Relaxed structures from a DFT study of an O vacancy near the interface of amorphous Al2O3 on amorphous InGaZnO4

They can include metastable forms and reference structures, such as a clean host or a free molecule. Learned potentials proposed many of the starting structures, and made any amorphous part.

A periodic cell (Al104Ga40In40O315Zn40, charge +2), relaxed in HSE06:
539
Lattice="11 11 0 -11 11 0 0 0 25.6374" pbc="T T T"
O -3.422 9.463 0.215
O 7.581 9.464 0.218
O 0.268 9.901 0.217
O 0.262 20.906 0.223
Ga -2.704 3.749 0.306
Ga -2.689 14.758 0.296
In 2.586 3.951 0.489
In 2.588 14.945 0.478
O -5.312 7.186 0.616
O 5.69 7.19 0.622
Zn -4.066 11.234 0.653
Zn 6.924 11.228 0.665
Zn -7.447 11.546 0.67
Zn 3.558 11.539 0.671
In -1.591 9.069 1.034
O -2.024 5.321 1.081
In -7.424 7.516 1.051
In 3.577 7.516 1.069
O 1.391 7.705 1.116
Ga -5.312 16.31 1.06
O -2.012 16.331 1.067
Ga 5.685 16.305 1.059
In -0.039 17.128 1.14
O 1.393 18.706 1.11
In -1.594 20.073 1.052
In -0.05 6.13 1.151
O -5.157 14.233 1.16
O 5.854 14.222 1.167
O 3.837 5.393 1.295
O 3.834 16.394 1.276
O -1.924 2.676 1.614
Zn -0.016 2.885 1.617
O -7.669 9.816 1.589
O 3.338 9.808 1.59
O -7.939 13.209 1.635
O 3.074 13.207 1.632
O -1.905 13.685 1.598
Zn 0.001 13.883 1.597
O 0.388 0.954 1.727
O 0.401 11.955 1.707
Zn -9.546 9.64 1.817
Zn 1.46 9.641 1.814
O 0.914 4.472 2.183
O 0.93 15.469 2.165
O -5.189 11.289 2.317
O 5.809 11.285 2.327
O -2.203 10.576 2.446
O -1.351 7.535 2.514
O 8.789 10.57 2.477
Ga -5.204 13.113 2.546
O -1.357 18.534 2.52
Ga 5.803 13.107 2.562
O -4.627 5.571 2.848
O -4.619 16.58 2.847
Zn -2.563 5.798 2.932
Zn -2.562 16.807 2.913
O -6.712 7.703 3.056
O 4.291 7.703 3.078
Ga -0.636 11.294 3.052
Ga 10.354 11.294 3.078
Ga -8.163 13.024 3.431
Ga 2.85 13.016 3.427
Zn -2.162 2.858 3.516
O 0.401 9.729 3.48
In -6.746 9.879 3.468
In 4.264 9.88 3.47
Zn -2.153 13.872 3.498
O 0.387 20.716 3.475
O 1.059 6.72 3.703
O 1.037 17.699 3.699
O -3.844 13.071 3.787
O 7.148 13.055 3.826
Ga -0.259 7.98 3.94
O -6.406 13.679 3.861
O 4.6 13.669 3.878
Zn -6.02 15.691 3.948
Ga 1.344 4.878 3.961
Zn 4.992 15.675 3.968
Ga 1.345 15.861 3.955
Ga -0.272 18.969 3.955
In -3.639 10.917 4.082
In 7.372 10.904 4.134
O 2.907 11.352 4.148
O -8.098 11.36 4.153
Zn 2.861 18.107 4.215
O -1.7 4.544 4.266
Zn 2.874 7.122 4.266
In -4.993 7.333 4.263
In 6.011 7.335 4.287
O 1.638 14 4.345
O -1.706 15.56 4.251
O 1.639 3.012 4.365
O -4.988 9.393 4.408
O 6.012 9.392 4.426
O -0.897 1.456 4.481
O -0.892 12.454 4.453
O 3.203 5.188 4.561
O 3.205 16.179 4.554
O -3.117 6.897 4.989
Zn -9.418 10.176 5.005
Zn 1.597 10.179 5.028
O -3.111 17.926 5.011
O -8.067 8.815 5.095
O 2.957 8.829 5.137
O -2.283 10.059 5.455
O 8.74 10.068 5.506
Ga -5.299 13.427 5.469
Ga 5.719 13.403 5.494
O -4.847 15.231 5.508
O 6.167 15.214 5.524
Zn 0.134 13.944 5.647
Zn 0.106 2.97 5.655
O -0.387 8.122 5.736
O -0.373 19.117 5.754
O 0.842 4.92 5.881
O -4.402 11.916 5.907
O 0.855 15.894 5.885
In -2.779 16.027 5.931
In -2.761 5.007 5.953
O 6.585 11.879 5.954
O -5.939 6.836 6.104
O 5.055 6.844 6.129
In 2.775 4.044 6.358
In -1.244 11.522 6.419
In 2.795 15.036 6.361
In -2.372 8.229 6.525
In 9.749 11.549 6.484
O -6.867 13.325 6.554
O 4.154 13.335 6.58
In -2.354 19.236 6.582
Zn 0.256 6.549 6.71
O -10.197 10.741 6.7
O 0.793 10.733 6.722
Zn 0.263 17.521 6.711
In -7.18 8.256 6.886
In 3.873 8.302 6.931
O -1.28 2.607 7.038
Zn -8.291 11.954 7.025
O -1.24 13.567 7.017
Zn 2.777 11.939 7.081
O 1.476 2.547 7.168
O -6.819 10.382 7.202
O 1.512 13.512 7.159
O 4.153 10.396 7.296
Zn 5.625 16.369 7.341
O -1.637 6.335 7.371
Zn -5.386 16.387 7.372
O -1.628 17.304 7.362
O 1.716 7.697 7.619
In -4.648 10.834 7.601
O 1.713 18.677 7.605
In 6.372 10.823 7.683
O -3.572 4.433 7.784
O 7.05 8.815 7.826
O -3.939 8.861 7.794
O -3.581 15.414 7.761
Ga 0.823 9.314 7.92
Ga 0.774 20.282 7.859
O 3.974 4.482 7.999
O 3.982 15.499 8.006
O -2.566 11.415 8.097
O 8.437 11.42 8.164
In -2.904 13.54 8.436
In 8.079 13.56 8.515
Ga -6.605 13.702 8.519
O -4.925 12.864 8.622
Ga 4.406 13.722 8.561
O -0.891 20.039 8.644
O -0.862 9.087 8.677
O 6.073 12.892 8.659
In 0.225 3.021 8.791
In 0.282 14.029 8.764
Zn -2.467 5.526 9.018
O -6.823 8.33 8.97
O 4.182 8.329 9.036
Ga -7.163 10.233 9.048
O -7.691 12.159 9.036
Zn -2.477 16.506 8.995
O 3.319 12.18 9.109
O -5.094 6.11 9.242
Ga 3.873 10.232 9.183
O 5.912 6.087 9.281
O -9.045 9.79 9.261
O 1.963 9.801 9.355
O -0.052 1.108 9.558
O -1.567 3.81 9.636
Zn 2.25 7.552 9.555
In -4.737 8.122 9.559
In 6.296 8.115 9.644
O -1.547 14.781 9.558
Zn 2.239 18.671 9.608
O -0.084 12.204 9.731
O -5.416 10.371 9.845
O 5.676 10.383 9.8
In -1.628 10.878 9.904
O 1.647 3.892 10.011
In 9.361 10.93 10.008
O 1.676 14.925 9.992
Zn -9.343 11.518 10.098
Zn 1.654 11.544 10.148
Ga -1.047 18.889 10.145
O -2.706 7.097 10.224
Ga -1.025 7.912 10.162
Ga 4.68 16.302 10.33
O -2.683 18.002 10.258
Ga 4.715 5.257 10.383
O 0.47 6.915 10.391
O -6.49 14.392 10.362
O 4.507 14.447 10.38
O 0.49 17.98 10.443
Zn -4.849 12.315 10.522
Zn 6.125 12.239 10.552
O -2.905 12.445 10.566
O 8.076 12.511 10.587
O 3.199 17.422 10.744
O 3.244 6.423 10.762
Ga 2.852 3.026 11.183
Ga 2.845 14.05 11.185
O -1.23 9.39 11.319
O -1.29 20.351 11.315
In -1.642 13.787 11.53
In 1.11 5.291 11.587
In 1.241 16.398 11.61
In -1.831 2.859 11.73
O -8.801 12.396 11.691
O 2.189 12.434 11.74
O -7.852 9.216 11.765
Zn -6.275 10.301 11.842
Ga 4.208 7.565 11.928
O 5.884 8.451 11.926
O 3.362 9.352 11.907
O -5.562 5.981 11.993
Zn -3.479 6.333 12.015
Ga -6.824 7.488 12.011
Zn -3.471 17.119 12.041
O 5.444 5.839 12.062
O -5.252 8.605 12.086
O -5.769 12.098 12.191
O 5.246 12.215 12.239
O 0.019 14.731 12.174
O -0.065 3.661 12.275
O -2.849 15.318 12.315
O -2.861 4.578 12.394
Zn 4.996 10.332 12.423
O 2.794 4.26 12.511
O 2.838 15.293 12.521
O -0.868 1.086 12.764
O -0.852 12.197 12.884
Ga 0.953 1.253 13.04
Ga -1.234 8.947 13.113
Ga 0.993 12.29 13.116
Ga -1.246 19.879 13.101
O -2.798 7.873 13.2
O -2.713 18.665 13.223
Zn 4.078 5.258 13.43
O 0.535 8.268 13.435
Ga -8.787 9.042 13.374
Ga 2.239 9.128 13.356
Zn 4.361 15.924 13.429
O 3.358 7.265 13.52
O 3.233 18.316 13.546
O 0.555 5.608 13.639
O 0.468 19.231 13.577
Ga 6.686 8.383 13.733
Ga -4.901 12.222 13.742
Ga 5.935 13.071 13.669
O 7.786 13.209 13.719
O 0.543 16.61 13.732
Ga -4.39 8.608 13.796
O -9.462 10.733 13.908
O -3.343 13.118 13.913
Al 0.085 14.96 13.923
Al -3.228 4.084 14.043
O 1.525 10.761 13.97
Al -3.037 14.879 13.994
O 5.886 14.873 14.009
Al 0.068 3.975 14.066
O 6.241 10.132 14.058
O 1.028 2.51 14.333
O -4.595 10.405 14.287
O 1.095 13.605 14.364
O 9.462 9.948 14.544
O -1.491 9.945 14.607
Al 0.61 6.964 14.664
In 9.305 12.099 14.75
O -4.086 16.022 14.668
O -1.56 3.779 14.844
O -1.453 14.702 14.806
Al 0.583 17.931 14.818
In -1.649 12.052 14.862
O -3.511 5.602 15.025
O -7.916 9.208 15.126
O 3.081 9.184 15.089
O 5.819 7.571 15.239
O -5.266 7.685 15.22
Al -7.338 7.505 15.346
O 5.33 12.449 15.341
O 4.126 5.671 15.376
Al 3.623 7.485 15.358
O 4.171 16.706 15.364
O -5.601 12.486 15.485
O -0.824 7.244 15.62
Al 6.192 10.929 15.636
O 1.965 6.745 15.726
Al 1.964 10.418 15.713
Al -9.038 10.459 15.651
Al -5.134 5.654 15.819
Al -5.161 16.676 15.819
O 2.005 17.738 15.798
O 3.084 3.399 15.859
O 3.119 14.402 15.871
O -0.737 18.302 15.937
Al -4.729 10.996 15.993
Al -1.132 20.086 16.023
Al 1.412 2.504 16.089
O 0.672 4.255 16.081
Al 2.425 5.026 16.117
Al -2.385 6.504 16.1
Al -1.185 8.985 16.08
Al 1.461 13.522 16.127
Al 2.528 16.044 16.14
O 7.824 11.344 16.176
O -8.713 12.002 16.329
O 2.292 11.992 16.326
O -0.455 1.865 16.448
O -2.821 8.262 16.401
O 0.462 9.658 16.404
O -3.035 11.258 16.37
Al 4.634 13.733 16.425
O 0.732 15.247 16.359
O 0.47 20.762 16.408
O 8.264 8.459 16.546
O -0.404 12.844 16.467
Al -6.417 13.764 16.491
Al -1.17 3.557 16.668
Al -1.082 14.54 16.659
O 5.524 9.756 16.768
O 5.787 15.074 16.768
Al 6.543 8.265 16.881
O -5.477 9.734 16.878
O -5.293 15.124 16.871
Al -4.508 8.196 16.953
Al -2.123 17.786 16.957
O -2.054 16.028 17.081
O -2.068 5.122 17.195
O -2.887 13.752 17.245
O -4.134 17.402 17.233
O -4.323 6.378 17.345
O 3.971 7.635 17.286
O -6.986 7.656 17.313
O 8.1 13.78 17.263
Al -3.693 4.285 17.636
Al -3.68 15.253 17.563
O 2.74 10.122 17.668
O -8.253 10.167 17.729
Al 7.918 12.117 17.764
O 2.514 5.206 17.875
Al -6.816 9.292 17.906
Al 4.214 9.285 17.856
Al -3.02 12.149 17.886
O 4.343 12.894 17.93
O 2.629 16.198 17.908
O -6.712 12.922 17.985
O 1.542 2.579 18.071
Al 0.988 9.562 18.112
O 1.584 13.535 18.115
Al 1.022 20.6 18.11
Al -8.367 12.046 18.183
Al 2.674 12.026 18.165
Al 2.743 6.862 18.356
Al 2.809 17.861 18.352
O -0.674 3.503 18.502
O -0.667 14.464 18.528
Al 1.174 15.3 18.528
O 1.448 18.937 18.535
O 1.387 7.928 18.58
O -0.794 9.08 18.596
O -4.507 11.53 18.625
O 6.516 11.481 18.644
Al -0.105 1.787 18.659
Al 1.152 4.293 18.662
O 6.64 8.411 18.698
O -4.273 8.463 18.741
O 9.345 11.783 18.743
Al -0.051 12.768 18.709
O -0.71 20.092 18.655
O 0.109 16.735 18.82
O -2.048 17.848 18.849
O 0.121 5.734 18.903
O -10.104 11.226 18.853
O 0.911 11.178 18.866
O -1.614 11.817 18.852
Al -3.853 17.716 19.101
Al -1.536 5.035 19.221
Al -3.79 6.759 19.158
Al -1.513 15.968 19.167
Al -0.177 18.436 19.231
O -3.533 4.734 19.334
O -2.052 6.816 19.323
Al -0.3 7.42 19.292
O -3.495 15.779 19.269
Al -5.878 12.491 19.507
Al 5.154 12.473 19.475
O 4.544 9.332 19.638
O -6.444 9.335 19.671
Al -1.495 10.274 19.697
Al 9.51 10.298 19.677
Al -4.615 9.937 19.82
Al 6.381 9.927 19.792
O -7.654 11.86 19.931
O 3.382 11.857 19.887
O 3.489 6.718 19.952
O 3.483 17.749 19.98
O 5.961 6.351 20.347
O 1.835 15.275 20.323
O 1.887 4.239 20.356
O -5.039 6.37 20.366
O -4.976 13.801 20.447
O 0.45 1.926 20.463
O 8.01 10.068 20.471
O -2.997 10.155 20.513
O 0.474 12.889 20.488
O 6.003 13.78 20.453
Al 4.854 7.747 20.749
Al -10.026 11.212 20.741
Al -6.131 7.748 20.778
O -8.971 9.737 20.838
Al 0.982 11.174 20.759
Al -4.86 15.599 20.821
Al 6.154 15.604 20.793
O -1.227 4.698 20.949
O 2.072 9.742 20.864
O 5.606 11.323 20.879
O -5.39 11.352 20.884
O -1.285 15.809 20.91
O 0.109 7.461 21.015
Al -7.269 10.421 20.976
Al 3.763 10.445 20.958
Al 2.945 16.464 21.048
O 0.083 18.449 20.969
Al 2.958 5.466 21.069
O -0.545 10.348 21.123
O -0.574 21.423 21.122
O 6.211 8.75 21.447
Al 1.305 3.002 21.491
O -4.783 8.776 21.474
Al 1.308 14.022 21.461
O 4.385 4.554 21.637
O 4.366 15.547 21.623
Al 0.062 5.77 21.819
Al 1.662 8.161 21.785
Al 6.612 12.65 21.82
Al -4.376 12.659 21.823
Al 0.058 16.783 21.805
Al 1.653 19.17 21.775
O 3.624 8.248 22.003
O -7.384 8.297 22.005
Al 7.597 9.6 22.128
O 1.823 17.294 22.141
O 1.837 6.279 22.155
Al -3.395 9.617 22.15
O -2.716 13.356 22.243
O -3.818 4.84 22.306
O 8.269 13.339 22.252
O -3.804 15.855 22.302
Al -2.129 4.196 22.396
Al -2.11 15.217 22.393
O -9.98 11.461 22.548
O -8.307 13.46 22.515
O 2.671 13.468 22.51
O 0.449 3.987 22.642
O 1.009 11.437 22.565
O 0.381 14.983 22.594
O -7.125 10.942 22.758
O 3.876 10.946 22.751
Al -0.387 10.224 22.903
Al -6.851 14.358 22.923
Al 4.147 14.351 22.909
Al -0.393 21.249 22.891
O -1.938 9.069 23.007
O 9.061 9.069 22.989
O -3.989 11.112 23.011
O 7.004 11.091 22.992
O -1.216 5.928 23.089
O -5.381 13.393 23.119
O 5.607 13.373 23.12
O -1.209 16.944 23.084
O 0.765 8.831 23.281
Al -8.52 11.859 23.319
Al 2.475 11.855 23.314
O 0.75 19.841 23.265
O -5.966 6.47 23.544
O 5.04 6.448 23.567
Al -6.848 7.937 23.628
Al 4.156 7.914 23.631
Al -4.428 5.762 23.701
Al -5.637 10.848 23.727
Al 5.362 10.842 23.724
Al -4.415 16.761 23.71
Al -1.717 7.45 23.764
Al -1.716 18.463 23.767
Al -2.29 12.729 23.865
Al 8.711 12.729 23.869
O -1.684 3.541 24.201
O -3.418 7.158 24.183
O -5.628 9.143 24.239
O 5.373 9.133 24.228
O -1.007 11.529 24.184
O 9.999 11.533 24.183
O -1.683 14.55 24.199
O -3.414 18.163 24.186
Al 0.101 3.928 24.331
Al 0.104 14.925 24.31
O -6.929 14.477 24.682
O 4.07 14.471 24.672
O 2.841 8.043 24.763
O 2.831 19.059 24.754
Al 1.05 8.378 25.011
O -8.854 11.53 24.971
O 2.156 11.528 24.969
Al 5.721 13.641 25.016
Al -5.274 13.65 25.017
Al 1.041 19.392 25.005
O -4.315 4.614 25.092
O -4.301 15.615 25.095
O 1.004 5.127 25.223
O -0.731 7.648 25.227
Al -4.439 8.22 25.18
Al 6.561 8.223 25.183
O -5.798 11.819 25.217
O 5.206 11.807 25.218
O -3.49 12.963 25.171
O 7.507 12.958 25.171
O 1.008 16.123 25.197
O -0.729 18.658 25.228
O 0.575 2.565 25.334
O 0.586 13.562 25.307
Al 0.438 0.74 25.497
Al 0.444 11.735 25.481
